Relaxed structures: AuNb on amorphous SiO2

The learned potential PET-MAD made the oxide and the electrode by melting and quenching. DFT then relaxed the atoms toward forces of 0.1 eV/Å.

A periodic stack of oxide and electrode (Au35Nb34O68Si34), relaxed in r2SCAN:
171
Lattice="10.5 0 0 0 10.5 0 0 0 26.3042" pbc="T T T"
O 2.028 3.547 0.048
Si 5.646 1.441 0.071
Si 2.508 7.667 0.17
O 6.782 8.037 0.214
O 4.204 2.102 0.326
O 2.037 6.119 0.328
Si 5.318 8.787 0.377
O 9.28 9.162 0.384
O 8.573 3.528 0.634
Si 3.022 2.873 1.106
Si 8.168 8.233 1.075
O 6.682 1.778 1.259
O 2.115 8.645 1.404
O 8.944 6.873 1.578
Si 8.067 2.432 1.789
O 2.068 1.873 1.933
O 4.969 8.916 1.942
O 9.149 1.252 2.14
O 3.685 3.933 2.148
O 7.644 8.963 2.409
Si 1.842 9.185 2.932
O 0.265 9.683 2.923
Si 6.141 9.079 3.003
Si 9.249 6.475 3.116
O 7.7 3.086 3.24
Si 9.834 0.453 3.413
O 2.614 0.004 3.541
Si 1.995 1.53 3.517
O 10.44 5.387 3.558
O 6.119 0.018 3.708
Si 3.804 3.919 3.771
O 7.874 5.989 3.832
O 2.436 7.945 3.816
O 0.456 1.471 4.049
O 5.904 7.851 3.992
O 5.281 3.48 4.224
O 9.909 7.582 4.178
O 2.795 2.723 4.296
O 3.504 5.431 4.298
O 8.679 0.052 4.515
Si 6.798 3.096 4.602
Si 2.994 6.861 4.892
Si 7.107 0.162 4.999
Si 0.107 6.296 4.975
O 6.866 1.696 5.449
Si 7.861 5.715 5.451
O 7.352 4.204 5.644
O 1.567 6.445 5.638
Si 5.826 7.927 5.594
O 4.212 7.536 5.806
O 9.414 5.824 6.007
O 6.513 9.417 5.957
O 6.828 6.769 6.155
Au 1.184 0.086 7.442
Au 3.968 0.777 7.839
Au 1.715 2.789 7.901
Au 0.322 7.894 8.04
Au 4.52 3.436 8.078
Au 9.179 0.922 8.171
Au 3.076 8.736 8.379
Au 0.318 4.944 8.738
Au 4.344 6.079 8.709
Au 6.463 0.09 8.899
Au 7.213 2.857 8.95
Au 7.249 5.736 8.948
Au 8.157 8.474 8.985
Nb 1.938 6.863 10.046
Nb 0.173 9.849 9.984
Nb 2.219 1.021 10.077
Au 5.455 8.212 10.055
Nb 10.408 2.625 10.302
Nb 2.812 4.096 10.253
Nb 4.757 1.787 10.436
Au 9.474 6.558 10.472
Nb 5.519 4.346 10.727
Nb 8.32 1.005 10.848
Nb 8.302 4.117 11.218
Nb 3.06 9.167 11.248
Nb 0.811 4.995 11.797
Au 3.986 6.398 11.831
Nb 8.607 8.75 11.884
Nb 6.186 9.941 12.01
Au 6.806 6.559 12.084
Au 0.737 7.988 12.217
Nb 0.342 0.227 12.469
Au 1.733 2.529 12.503
Au 6.395 2.247 12.69
Nb 3.765 0.691 12.824
Nb 4.005 3.905 13.1
Nb 9.453 2.912 13.242
Nb 9.472 6.065 13.576
Au 4.466 8.505 13.652
Nb 8.271 0.299 13.761
Nb 2.278 6.702 13.996
Nb 7.254 4.584 14.085
Nb 7.222 8.158 14.304
Au 1.108 4.26 14.557
Nb 9.939 8.684 14.646
Nb 2.103 9.518 14.671
Nb 5.099 6.105 14.842
Nb 5.593 0.195 14.961
Nb 0.383 1.208 15.054
Nb 2.982 2.07 15.168
Nb 5.325 3.157 15.372
Au 7.923 2.149 15.625
Nb 3.156 4.975 16.224
Nb 8.135 6.416 16.152
Nb 0.593 6.728 16.18
Nb 9.534 4.216 16.287
Nb 8.353 9.764 16.546
Au 3.245 7.756 16.577
Au 5.912 8.542 16.846
Au 3.501 0.007 17.005
Au 0.751 9.537 17.108
Au 1.41 3.046 17.327
Au 6.204 0.872 17.546
Au 7.03 4.011 17.506
Au 9.771 1.371 17.661
Au 5.27 5.991 17.66
Au 4.152 2.748 17.796
Au 9.297 7.725 18.22
Au 0.235 5.303 18.497
O 3.588 9.896 20.148
O 8.107 0.595 20.437
O 3.593 2.265 20.373
O 4.879 4.743 20.401
O 5.263 7.486 20.512
O 10.209 9.27 20.61
O 6.072 2.457 20.938
Si 4.775 9.018 20.889
Si 3.201 0.792 20.959
O 5.868 10.234 20.971
O 1.593 0.741 21.084
Si 4.672 3.276 21.103
Si 6.778 1.056 21.274
Si 5.177 6.056 21.349
Si 8.861 9.937 21.296
Si 0.638 10.111 21.703
O 7.795 8.893 21.954
O 6.481 5.574 22.268
O 9.8 0.235 22.414
O 3.953 0.79 22.428
O 3.903 6.118 22.37
O 4.201 8.744 22.388
O 4.14 3.564 22.625
O 7.349 1.27 22.79
O 1.44 9.206 22.763
Si 4.36 10.012 23.372
Si 3.845 4.934 23.488
Si 7.197 8.8 23.483
O 5.945 9.849 23.792
Si 6.553 5.801 23.921
O 6.545 7.41 23.905
Si 7.687 1.789 24.28
O 8.676 3.07 24.283
O 2.421 4.969 24.253
O 8.58 8.952 24.291
Si 1.686 9.443 24.347
O 5.14 5.181 24.478
O 3.196 10.064 24.515
O 7.786 5.314 24.889
O 6.254 2.066 25.002
O 0.433 10.284 24.954
O 1.685 8.051 25.132
O 8.473 0.773 25.273
Si 9.376 9.947 25.279
Si 8.886 4.197 25.442
O 10.417 4.809 25.427
Si 1.551 4.901 25.644
O 4.102 7.882 26.106
O 5.467 10.336 26.235

A periodic stack of oxide and electrode (Au35Nb34O68Si34), relaxed in r2SCAN:
171
Lattice="10.5 0 0 0 10.5 0 0 0 27.3291" pbc="T T T"
O 1.508 5.96 0.028
O 3.694 0.079 0.204
O 2.747 3.642 0.66
O 5.324 8.58 0.931
O 10.105 7.614 1.104
Si 6.726 7.801 1.077
Si 0.582 6.342 1.313
O 7.872 8.886 1.398
Si 4.307 9.735 1.412
O 10.238 4.972 1.555
O 1.737 1.391 1.933
Si 9.344 8.715 2.04
O 3.044 8.935 2.042
O 10.087 10.152 1.974
Si 2.491 2.848 2.072
O 6.579 6.655 2.248
O 5.069 0.34 2.324
O 9.942 2.369 2.429
Si 0.295 0.971 2.606
O 1.492 6.808 2.586
Si 10.429 3.89 2.754
O 3.873 2.597 2.859
O 4.019 6.598 2.942
O 1.536 3.771 3.007
Si 2.786 7.664 3.009
Si 5.505 6.989 3.413
Si 4.619 1.321 3.518
O 9.106 8.122 3.54
O 5.625 8.629 3.696
O 9.716 4.614 3.979
O 0.552 0.516 4.154
O 5.861 1.953 4.356
O 3.686 0.444 4.501
O 2.69 8.332 4.483
O 8.592 1.991 4.63
O 7.309 4.227 5.019
O 5.773 6.683 5.011
Si 7.119 2.589 5.082
Si 8.887 8.026 5.15
Si 8.83 4.836 5.295
Si 5.902 8.327 5.301
Si 3.258 9.614 5.324
O 8.906 6.441 5.604
Si 0.434 10.383 5.648
O 7.446 8.651 5.669
O 10.046 9.013 5.73
O 4.66 9.08 6.066
Si 9.095 2.172 6.215
O 1.95 10.08 6.181
O 9.51 3.771 6.39
O 10.199 1.054 6.549
O 7.471 2.103 6.659
Au 4.176 4.838 7.868
Au 1.948 6.513 8.184
Au 1.043 3.563 8.305
Au 5.524 2.199 8.413
Au 4.463 7.762 8.491
Au 10.428 8.45 8.624
Au 6.65 4.611 9.021
Au 1.329 0.509 9.254
Au 4.126 10.493 9.331
Au 8.543 6.669 9.399
Au 8.16 2.194 9.619
Nb 3.273 2.772 9.615
Au 6.672 8.754 9.808
Nb 8.947 10.172 10.179
Nb 3.672 5.906 10.346
Nb 2.038 8.588 10.291
Nb 0.666 5.39 10.388
Nb 0.351 2.564 10.855
Au 8.398 4.511 11.168
Au 6.292 6.29 11.246
Au 6.159 0.614 11.359
Nb 4.377 8.434 11.412
Nb 5.494 3.3 11.529
Au 10.138 7.749 11.638
Nb 3.289 1.168 11.757
Nb 0.35 0.04 11.971
Au 2.567 3.887 12.052
Nb 8.825 1.998 12.317
Nb 2.113 6.726 12.435
Nb 8.107 9.433 12.55
Nb 10.441 4.615 12.901
Nb 4.57 5.613 13.237
Au 8.323 6.485 13.313
Au 2.376 9.356 13.258
Au 5.958 8.014 13.565
Nb 1.324 1.862 13.943
Nb 6.722 4.119 13.874
Nb 4.676 0.061 13.984
Nb 6.997 1.362 14.034
Nb 4.108 2.853 14.126
Nb 0.221 7.744 14.378
Au 9.703 0.013 14.63
Au 2.094 5.031 14.63
Au 9.194 2.888 14.869
Nb 3.65 7.41 15.12
Nb 7.175 9.477 15.45
Au 9.736 5.543 15.684
Nb 6.968 6.602 15.78
Nb 1.887 9.343 15.92
Nb 4.548 4.877 16.167
Au 2.969 1.407 16.338
Nb 0.956 3.228 16.297
Nb 5.699 1.792 16.356
Nb 7.372 4.064 16.631
Nb 9.547 8.38 16.637
Nb 1.663 6.595 16.81
Au 4.619 9.595 16.784
Nb 8.195 1.118 16.995
Au 0.407 0.717 17.251
Nb 5.353 6.546 17.924
Nb 6.89 8.75 17.971
Au 2.688 4.345 18.109
Au 9.451 3.491 18.214
Au 8.338 6.277 18.271
Au 3.06 8.099 18.534
Au 5.436 3.562 18.571
Au 0.307 7.62 18.916
Au 6.511 0.944 19.025
Au 9.07 9.977 19.088
O 0.396 3.03 20.285
O 2.682 1.907 20.97
O 5.125 0.649 21.193
O 6.282 5.398 21.178
Si 1.102 1.916 21.299
O 0.516 0.403 21.384
O 0.238 8.106 21.491
Si 10.411 3.946 21.59
O 8.794 4.012 21.578
Si 4.103 1.874 21.697
O 4.851 3.281 21.75
O 0.458 5.453 21.886
Si 7.721 5.164 21.984
O 8.576 6.532 22.074
Si 10.169 6.806 22.313
Si 0.365 9.555 22.276
Si 5.462 4.619 22.408
O 0.681 2.877 22.587
Si 5.046 10.485 22.706
O 4.315 9.048 22.811
O 3.978 1.176 23.182
O 1.692 9.428 23.189
O 9.481 9.559 23.153
O 6.873 4.534 23.273
O 4.286 5.276 23.273
O 6.408 0.081 23.56
Si 3.042 8.835 23.832
O 10.294 7.228 23.901
O 2.906 7.271 24.203
Si 9.32 8.463 24.376
O 0.001 1.355 24.618
Si 3.968 6.118 24.627
O 7.873 7.761 24.557
O 5.356 6.848 25.051
Si 6.488 0.24 25.191
O 3.389 9.656 25.163
O 7.945 0.839 25.598
Si 6.615 7.706 25.578
Si 9.547 0.534 25.705
O 5.192 1.096 25.674
O 9.704 9.393 25.664
O 2.475 1.535 25.783
Si 0.935 2.019 25.83
O 3.336 5.123 25.75
O 6.261 9.268 25.814
Si 3.693 0.501 26
O 1.064 3.636 26.005
Si 2.17 4.586 26.773
O 10.408 1.26 26.93
O 7.045 7.07 27.001

A periodic stack of oxide and electrode (Au35Nb34O68Si34), relaxed in r2SCAN:
171
Lattice="10.5 0 0 0 10.5 0 0 0 27.4253" pbc="T T T"
Si 2.976 5.366 0.112
O 0.731 2.075 0.274
Si 1.605 9.54 0.339
O 1.437 5.499 0.629
Si 0.351 6.708 0.611
O 1.119 8.1 0.831
O 3.871 4.554 1.211
Si 3.97 2.922 1.346
O 6.334 8.368 1.259
O 1.683 0.033 1.603
Si 1.275 1.597 1.74
O 9.717 6.638 1.75
O 5.241 2.264 2.072
O 2.599 2.451 2.079
O 7.039 0.272 2.34
Si 6.836 9.155 2.584
O 0.096 1.743 2.845
Si 6.292 1.542 3.055
O 8.292 8.524 3.051
Si 9.394 7.314 3.186
O 7.247 2.724 3.632
O 5.539 9.005 3.574
O 0.369 7.58 3.898
O 8.706 6.155 4.068
O 3.181 0.174 4.158
O 10.331 3.969 4.173
Si 10.415 2.353 4.34
O 5.612 0.882 4.385
O 4.487 4.003 4.388
Si 4.676 10.035 4.496
O 2.458 5.799 4.686
Si 9.504 5.104 4.991
O 1.271 1.941 5.109
Si 1.268 6.843 5.083
O 9.053 1.92 5.183
Si 7.694 2.899 5.192
Si 3.96 5.375 5.241
Si 2.538 1.007 5.439
O 4.952 6.578 5.426
O 8.308 4.311 5.738
Si 4.694 3.171 5.801
O 0.106 5.942 5.868
O 4.394 9.339 5.929
O 1.975 7.968 5.978
O 3.754 1.892 6.06
O 6.298 2.809 6.077
O 2.108 10.446 6.568
O 4.03 4.417 6.66
Si 2.967 9.045 6.763
Au 5.941 6.703 7.343
Au 7.498 10.167 7.413
Au 8.505 7.589 7.99
Au 6.759 4.164 8.469
Au 0.646 7.962 8.562
Au 9.563 4.824 8.809
Au 5.054 0.878 8.965
Au 3.305 8.55 9.032
Nb 6.008 8.701 9.23
Au 7.741 1.684 9.284
Au 1.809 5.225 9.297
Au 0.021 1.974 9.655
Au 4.468 5.938 9.778
Nb 8.655 9.613 9.957
Au 2.772 2.569 10.06
Nb 7.177 6.346 10.091
Nb 0.817 9.78 10.612
Au 5.441 3.101 10.745
Nb 9.799 6.865 10.735
Nb 8.205 3.828 10.96
Au 3.572 0.041 11.19
Nb 1.938 7.365 11.231
Nb 6.371 0.359 11.422
Nb 0.445 4.156 11.498
Nb 4.698 7.935 11.691
Nb 9.154 1.196 11.942
Nb 3.074 4.782 11.927
Nb 7.382 8.364 12.09
Nb 1.454 1.645 12.383
Nb 5.803 5.293 12.38
Nb 10.01 8.866 12.793
Nb 8.511 5.808 13.002
Au 4.156 2.216 13.102
Nb 2.2 9.341 13.311
Nb 6.885 2.834 13.355
Nb 0.711 6.304 13.515
Nb 9.71 3.306 13.804
Nb 4.938 9.948 13.798
Au 7.693 0.005 13.992
Nb 3.418 6.902 14.04
Au 6.187 7.233 14.323
Nb 1.978 3.895 14.378
Au 10.444 0.501 14.524
Nb 4.646 4.456 14.804
Nb 2.729 1.003 15.22
Nb 8.839 7.806 15.161
Nb 7.382 4.86 15.4
Nb 0.989 8.29 15.646
Nb 5.526 1.5 15.653
Nb 8.165 2.231 15.908
Nb 10.015 5.244 15.878
Nb 3.602 9.145 16.066
Au 6.409 9.307 16.267
Au 0.428 2.484 16.434
Nb 2.21 5.949 16.364
Au 4.866 6.684 16.733
Au 3.161 3.18 16.931
Au 9.083 10.014 16.973
Au 5.932 3.765 17.445
Au 7.482 6.921 17.485
Au 1.342 10.417 17.496
Au 10.2 7.253 17.846
Au 4.065 0.598 17.953
Au 8.622 4.193 18.011
Au 6.85 1.025 18.068
Au 0.87 4.605 18.371
Au 2.511 7.855 18.354
Au 3.61 5.261 18.805
Au 4.549 2.764 19.562
O 8.001 1.378 20.232
O 10.371 2.492 20.656
O 10.47 10.312 20.757
Si 9.521 1.131 20.929
O 0.446 7.574 21.063
O 1.039 4.876 21.311
O 6.203 0.032 21.592
Si 7.255 1.263 21.736
Si 0.319 3.5 21.839
Si 0.189 9.031 21.781
Si 1.037 6.361 22.005
O 8.772 1.07 22.389
O 2.521 6.844 22.47
O 9.263 8.904 22.513
O 4.193 8.922 22.573
O 6.544 2.333 22.745
O 9.54 3.975 22.746
O 1.274 2.619 22.816
O 1.501 9.223 22.762
Si 5.499 9.813 22.887
Si 2.811 8.294 23.168
O 0.094 6.255 23.332
O 6.729 8.938 23.484
Si 8.323 9 23.809
O 5.045 0.518 23.886
Si 9.938 4.929 24.018
Si 5.854 1.911 24.179
Si 1.166 2.679 24.438
O 8.686 7.75 24.702
O 8.653 10.312 24.671
O 4.95 3.107 24.76
O 0.634 4.17 24.816
O 2.997 8.084 24.768
O 8.695 5.24 25.001
O 0.124 1.646 25.075
O 2.575 2.271 25.062
O 6.878 1.572 25.375
Si 3.726 3.085 25.823
Si 8.683 6.647 25.835
Si 7.878 0.448 25.934
O 3.164 4.562 26.138
O 5.264 8.301 26.144
Si 3.673 8.144 26.248
Si 10.471 1.153 26.601
O 10.085 6.687 26.622
O 7.266 9.711 26.738
O 0.535 10.139 26.707
O 7.425 6.957 26.793
O 8.899 1.185 26.934
O 3.042 9.403 27.04
Si 6.567 8.313 27.095
O 4.07 2.367 27.23
O 3.471 6.849 27.185

A periodic stack of oxide and electrode (Au35Nb34O68Si34), relaxed in r2SCAN:
171
Lattice="10.5 0 0 0 10.5 0 0 0 26.6479" pbc="T T T"
Si 1.624 2.618 0.162
O 3.714 9.088 0.223
Si 7.608 4.357 0.328
O 6.281 5.27 0.423
O 0.248 3.151 0.837
Si 4.806 5.737 0.889
O 8.91 5.088 0.952
O 8.41 9.253 1.03
O 2.794 2.523 1.241
O 7.421 2.983 1.169
O 0.944 5.629 1.453
Si 10.278 4.509 1.583
O 4.809 7.165 1.664
Si 3.752 8.397 1.706
O 4.198 4.646 1.908
O 2.282 7.84 2.087
O 5.181 2.2 2.208
Si 3.856 3.12 2.287
O 10.147 7.701 2.396
Si 9.281 9.063 2.368
Si 1.051 6.893 2.47
Si 6.694 2.63 2.565
O 10.327 10.271 2.584
O 4.174 9.496 2.804
O 10.081 4.258 3.183
O 7.493 1.477 3.383
O 6.622 3.947 3.542
O 1.076 1.71 3.607
O 8.237 9.217 3.593
O 3.262 3.106 3.791
O 7.67 6.691 3.847
O 1.207 6.203 3.946
Si 0.261 0.378 4.01
Si 4.617 9.67 4.353
Si 0.314 4.943 4.468
Si 7.375 8.197 4.464
Si 2.032 2.506 4.636
O 5.87 8.684 4.612
O 4.936 0.72 4.677
Si 8.1 1.45 4.909
O 1.088 9.849 4.936
O 9.527 0.776 4.968
O 1.211 3.81 5.229
Si 6.835 3.838 5.151
Si 8.215 6.239 5.344
O 8.221 3.008 5.364
O 3.476 9.303 5.422
O 9.67 5.557 5.453
O 2.431 1.399 5.763
O 5.614 3.01 5.795
O 7.052 5.248 5.893
O 8.047 7.766 5.927
O 7.074 0.79 5.989
Si 5.536 1.393 6.038
Si 2.256 10.208 6.054
O 4.734 1.169 7.39
Au 2.434 4.33 7.806
Au 4.713 5.962 7.993
Au 0.908 1.822 8.131
Au 8.929 3.049 8.421
Au 10.359 5.81 8.359
Au 2.473 9.752 8.427
Au 7.545 5.968 8.712
Au 9.029 0.183 8.786
Nb 3.684 1.781 9.007
Au 6.23 3.53 8.976
Au 0.118 8.523 9.154
Nb 2.377 6.791 9.454
Au 4.986 8.197 9.518
Au 6.278 0.204 9.582
Nb 0.862 3.726 10.069
Nb 3.829 4.562 10.158
Au 7.884 8.348 10.226
Nb 1.013 0.661 10.615
Au 8.609 4.233 10.89
Nb 10.037 6.613 11.009
Au 8.417 1.557 11.079
Nb 3.769 10.399 11.11
Nb 5.585 2.306 11.297
Nb 6.477 5.928 11.367
Au 1.758 8.588 11.526
Nb 4.068 7.073 11.847
Nb 2.735 2.459 11.862
Nb 9.699 9.748 11.956
Nb 1.746 5.187 12.248
Nb 5.953 9.296 12.17
Nb 10.417 2.789 12.662
Nb 4.531 4.381 12.903
Nb 8.127 8.013 13.085
Nb 9.017 5.371 13.347
Nb 7.182 3.399 13.359
Nb 0.395 7.454 13.529
Nb 1.499 0.407 13.632
Nb 7.758 0.652 13.583
Nb 4.672 1.358 13.743
Nb 3.653 8.933 13.819
Nb 5.993 6.588 14.154
Au 2.984 6.184 14.456
Nb 2.365 3.098 14.628
Nb 6.356 9.428 15.134
Nb 9.415 9.732 15.086
Nb 9.853 2.234 15.239
Nb 0.424 4.971 15.222
Au 5.213 3.96 15.458
Au 1.447 8.473 15.713
Nb 6.95 1.794 15.822
Nb 8.015 4.598 15.807
Nb 8.708 7.222 15.764
Nb 3.476 0.269 15.872
Au 4.215 8.005 16.308
Au 0.882 0.474 16.813
Au 3.423 5.296 17.13
Au 6.102 6.172 17.12
Au 1.268 3.165 17.28
Au 4.054 2.456 17.431
Au 8.626 0.308 17.623
Au 5.723 0.137 17.705
Au 8.807 3.012 17.891
Au 0.878 5.812 17.903
Au 10.058 8.359 18.101
Au 8.677 5.771 18.233
Au 7.396 8.402 18.162
Au 2.212 8.124 18.436
Au 3.05 0.184 18.632
Au 4.855 8.115 18.983
O 5.121 4.236 19.797
O 2.804 2.585 20.798
O 7.68 3.455 20.764
O 0.021 3.616 20.854
Si 3.917 3.839 20.89
Si 6.283 4.295 21.014
O 2.626 4.884 21.096
Si 1.591 3.603 21.371
O 6.711 5.805 21.441
O 9.317 1.397 21.455
Si 9.098 3.007 21.486
O 0.251 9.562 21.49
O 8.819 7.413 21.578
O 5.111 3.717 22.059
Si 9.858 8.422 22.3
Si 10.002 0.269 22.379
Si 7.572 6.76 22.424
O 1.426 3.317 22.952
O 8.847 3.414 23.02
O 9.001 9.642 23.043
O 6.731 7.98 23.086
O 0.225 7.56 23.364
O 0.342 0.932 23.603
O 8.184 5.884 23.635
O 2.46 5.427 23.954
Si 8.843 4.521 24.192
Si 1.407 4.244 24.262
Si 6.373 8.791 24.439
O 5.016 9.748 24.388
O 3.346 7.782 24.525
O 10.394 4.739 24.584
Si 0.45 7.94 24.936
O 1.19 9.38 24.986
Si 0.553 0.35 25.12
Si 2.781 6.425 25.167
O 7.468 9.662 25.192
O 7.957 4.006 25.432
Si 4.318 8.686 25.429
O 2.014 3.594 25.593
O 5.713 7.797 25.576
O 9.515 8.08 25.659
O 1.327 6.869 25.75
O 9.643 0.25 25.894
O 1.499 1.193 26.084
Si 8.742 9.434 26.115
O 3.769 5.844 26.289

A periodic stack of oxide and electrode (Au35Nb34O68Si34), relaxed in r2SCAN:
171
Lattice="10.5 0 0 0 10.5 0 0 0 27.4704" pbc="T T T"
O 5.904 4.145 0.103
Si 0.948 5.792 0.292
O 1.56 1.509 0.444
Si 0.618 2.849 0.599
O 7.588 9.368 0.738
O 4.853 7.79 0.769
O 1.166 4.321 0.944
O 1.11 9.431 0.935
O 0.516 6.888 1.405
Si 5.807 4.875 1.536
O 7.036 6.003 1.644
O 9.986 2.605 1.743
O 4.325 5.493 1.774
Si 1.22 8.223 2.023
Si 4.203 7.103 2.08
O 2.739 7.745 2.319
Si 7.68 9.842 2.252
O 6.422 0.391 2.36
O 9.169 10.442 2.523
O 6.401 4.088 2.866
O 9.052 4.759 3.03
Si 7.536 5.301 3.064
Si 9.782 3.331 3.185
O 7.447 8.656 3.322
O 5.075 7.347 3.393
O 0.5 8.79 3.375
Si 10.275 10.217 3.708
Si 5.676 0.576 3.766
O 0.969 0.854 3.845
O 4.431 1.595 3.949
O 0.747 3.467 3.896
O 8.889 2.41 4.17
Si 6.434 7.716 4.192
O 7.29 6.298 4.295
O 5.176 9.681 4.421
O 6.836 1.107 4.77
Si 1.168 2.187 4.806
O 9.408 10.423 5.089
Si 9.109 1.489 5.505
Si 3.957 1.631 5.535
O 2.581 2.457 5.512
O 6.156 8.088 5.758
O 0.082 2.015 6.023
Si 5.018 9.441 6.142
O 3.754 0.153 6.152
Si 6.55 1.324 6.361
O 5.224 2.301 6.393
O 8.074 1.772 6.746
O 6.187 10.373 6.966
Au 6.986 6.993 7.549
Au 4.088 8.006 7.857
Au 9.325 5.625 8.162
Au 0.106 3.18 8.303
Au 1.275 8.285 8.679
Au 1.236 0.477 8.752
Au 1.515 5.571 8.85
Au 6.841 4.779 8.994
Au 4.199 5.539 9.098
Au 5.028 2.624 9.232
Au 8.939 8.143 9.274
Au 4.476 10.316 9.6
Au 2.39 2.848 9.67
Au 6.094 7.695 10.062
Nb 7.483 10.311 10.143
Au 7.459 2.581 10.443
Nb 10.008 1.646 10.627
Au 9.729 4.487 10.675
Nb 3.233 7.848 10.707
Nb 0.137 9.656 11.058
Au 0.372 6.965 11.271
Nb 2.514 0.552 11.403
Au 4.043 4.173 11.496
Au 7.381 5.447 11.758
Nb 5.211 1.613 11.873
Nb 8.081 8.137 12.014
Au 1.194 3.27 12.227
Nb 5.199 9.439 12.239
Nb 8.159 0.381 12.537
Nb 5.037 6.882 12.618
Nb 8.751 3.04 12.987
Au 2.329 5.72 12.986
Nb 2.078 8.532 13.005
Nb 0.602 0.804 13.374
Nb 9.81 5.631 13.385
Au 5.933 4.088 13.597
Nb 3.462 0.384 14.141
Nb 3.355 3.011 14.072
Nb 9.654 8.601 14.105
Nb 6.171 1.513 14.425
Nb 7.275 6.56 14.547
Nb 6.723 9.25 14.559
Nb 0.39 3.721 14.806
Nb 4.021 8.471 15
Au 4.33 5.82 15.085
Nb 9.164 0.886 15.185
Au 1.236 6.66 15.349
Nb 8.136 3.751 15.6
Nb 1.19 9.551 15.633
Nb 1.491 1.668 16.114
Nb 9.256 6.163 16.417
Nb 5.513 3.806 16.489
Nb 2.636 4.232 16.548
Nb 4.275 1.39 16.626
Nb 8.29 8.812 16.695
Au 7.086 0.989 16.998
Nb 6.372 6.595 16.979
Au 5.423 9.202 17.292
Nb 3.079 7.136 17.397
Au 10.199 3.365 17.505
Au 10.11 0.411 17.819
Au 2.717 9.942 17.932
Au 0.408 8.221 18.012
Au 7.478 4.473 18.331
Nb 1.259 5.609 18.333
Au 2.526 2.418 18.608
Au 4.413 5.153 18.703
Au 5.465 2.481 18.912
Au 8.481 7.096 18.922
O 8.998 3.912 20.349
O 0.959 5.278 20.588
O 1.016 2.535 20.768
Si 0.078 3.859 20.897
O 2.181 0.131 21.684
O 2.238 7.754 21.706
Si 8.454 4.287 21.899
Si 1.658 6.207 21.865
Si 1.284 1.477 22.01
O 8.342 5.901 22
O 9.285 8.342 21.999
O 10.287 0.77 22.172
O 2.738 5.102 22.367
O 7.134 3.567 22.459
O 9.964 3.864 22.458
Si 2.089 9.205 22.522
Si 9.76 9.781 22.679
O 0.385 6.38 22.81
Si 9.354 6.905 22.794
O 2.052 2.513 23.09
O 4.556 3.326 23.256
O 0.656 9.237 23.33
Si 3.012 3.848 23.401
O 8.362 10.11 23.393
Si 6.113 3.039 23.64
O 3.137 9.394 23.735
O 6.444 1.449 23.849
O 8.943 6.796 24.344
Si 7.741 0.662 24.43
O 8.93 1.73 24.757
O 2.781 4.63 24.839
O 6.433 3.8 25.012
O 2.228 7.386 25.003
Si 2.68 8.962 25.24
Si 2.96 6.053 25.637
O 4.528 6.424 25.845
O 7.474 10.337 25.789
Si 9.048 6.503 25.937
O 1.627 10.001 25.941
O 6.458 8.039 26.187
O 3.994 8.997 26.16
Si 9.27 1.951 26.323
O 7.948 5.385 26.358
Si 7.089 4.016 26.474
O 10.436 5.89 26.501
O 8.954 8.019 26.524
O 10.46 3.004 26.581
Si 4.956 7.788 26.639
Si 7.663 8.984 26.677
O 9.878 0.537 26.946
O 7.935 2.685 26.915
O 2.415 6.051 27.152
Si 0.938 0.099 27.306
